Relaxed structures: AlAs0.9375P0.0625/In0.0625Al0.9375As on AlAs0.8125P0.1875(001)

Each layer is strained to the substrate's lattice, and an alloy is one quasirandom cell.

Bulk AlAs0.9375P0.0625, strained in its (001) plane (AlAs0.9375P0.0625), relaxed in r2SCAN+rVV10:
{"group": "P-4m2", "cell": {"a": 7.959, "c": 11.353}, "sites": [["Al", "4j", 0, 0.2447, 0.6217], ["Al", "4j", 0, 0.25, 0.1252], ["Al", "4k", 0.2492, 0.5, 0.874], ["Al", "4k", 0.2497, 0.5, 0.375], ["As", "1a", 0, 0, 0], ["As", "1b", 0.5, 0.5, 0], ["As", "1c", 0.5, 0.5, 0.5], ["As", "2g", 0, 0.5, 0.5003], ["As", "2g", 0, 0.5, 0], ["As", "8l", 0.2489, 0.2492, 0.7488], ["P", "1d", 0, 0, 0.5]]}

Bulk In0.0625Al0.9375As, strained in its (001) plane (In0.0625Al0.9375As), relaxed in r2SCAN+rVV10:
{"group": "P-4m2", "cell": {"a": 7.959, "c": 11.504}, "sites": [["Al", "1b", 0.5, 0.5, 0], ["Al", "1c", 0.5, 0.5, 0.5], ["Al", "1d", 0, 0, 0.5], ["Al", "2g", 0, 0.5, 0.4999], ["Al", "2g", 0, 0.5, 0.9999], ["Al", "8l", 0.2516, 0.2522, 0.2521], ["As", "4j", 0, 0.2501, 0.3752], ["As", "4j", 0, 0.2622, 0.8674], ["As", "4k", 0.2499, 0.5, 0.1249], ["As", "4k", 0.2514, 0.5, 0.6231], ["In", "1a", 0, 0, 0]]}

A superlattice of the two layers (46 Al, 47 As, 2 In and 1 P atoms), relaxed in r2SCAN:
96
Lattice="7.9592 0 0 0 7.9592 0 0 0 34.2845" pbc="T T T"
Al 0 0.001 0.687
Al 3.98 0.001 0.7
Al 0 3.978 0.695
Al 3.98 3.978 0.74
As 1.985 0.002 2.119
As 5.974 0.002 2.119
As 1.977 3.977 2.136
As 5.982 3.977 2.136
Al 1.985 5.973 3.546
Al 5.974 5.973 3.546
Al 1.981 1.986 3.554
Al 5.978 1.986 3.554
As 0 1.988 4.992
As 3.98 1.989 4.966
As 0 5.971 4.971
As 3.98 5.97 4.962
Al 0 3.991 6.404
Al 3.98 3.981 6.386
Al 0 7.948 6.404
Al 3.98 7.958 6.386
As 1.997 3.99 7.819
As 5.962 3.99 7.819
As 1.996 7.949 7.814
As 5.963 7.949 7.814
Al 1.989 1.987 9.219
Al 5.97 1.987 9.219
Al 2.03 5.973 9.257
Al 5.93 5.973 9.257
As 0 1.987 10.644
As 3.98 1.98 10.63
As 0 5.973 10.642
P 3.98 5.98 10.627
Al 3.98 4.023 11.982
Al 3.98 7.916 12.022
Al 0 3.983 12.06
Al 0 7.957 12.07
As 2.022 3.989 13.436
As 5.937 3.989 13.436
As 2.004 7.951 13.474
As 5.955 7.951 13.474
Al 2.023 2.007 14.869
Al 5.936 2.007 14.869
Al 2.012 5.953 14.886
Al 5.947 5.953 14.886
As 0 2.091 16.226
As 0 5.87 16.249
As 3.98 1.991 16.345
As 3.98 5.969 16.349
In 0 0.008 17.761
Al 3.98 0.001 17.777
Al 0 3.974 17.764
Al 3.98 3.979 17.779
As 1.985 3.977 19.206
As 5.974 3.977 19.206
As 2.083 0.002 19.292
As 5.876 0.002 19.292
Al 2.001 2.007 20.666
Al 5.958 2.007 20.666
Al 2 5.951 20.663
Al 5.959 5.951 20.663
As 0 1.991 22.08
As 3.98 2.001 22.098
As 0 5.968 22.078
As 3.98 5.958 22.095
Al 0 0 23.511
Al 0 3.98 23.51
Al 3.98 3.98 23.511
Al 3.98 7.958 23.511
As 1.991 0 24.943
As 5.968 0 24.943
As 2.001 3.98 24.924
As 5.958 3.98 24.924
Al 2.007 2.002 26.357
Al 5.952 2.002 26.357
Al 2.007 5.957 26.357
Al 5.952 5.957 26.357
As 0 2.085 27.73
As 0 5.874 27.73
As 3.98 1.987 27.815
As 3.98 5.971 27.815
Al 0 3.979 29.248
Al 3.98 3.98 29.246
In 0 0 29.258
Al 3.98 0 29.252
As 1.991 3.98 30.681
As 5.968 3.98 30.681
As 2.091 -0.001 30.778
As 5.868 -0.001 30.778
Al 2.007 2.011 32.144
Al 5.952 2.011 32.144
Al 2.007 5.947 32.145
Al 5.952 5.947 32.145
As 0 1.994 33.546
As 0 5.965 33.548
As 3.98 2.011 33.587
As 3.98 5.947 33.589
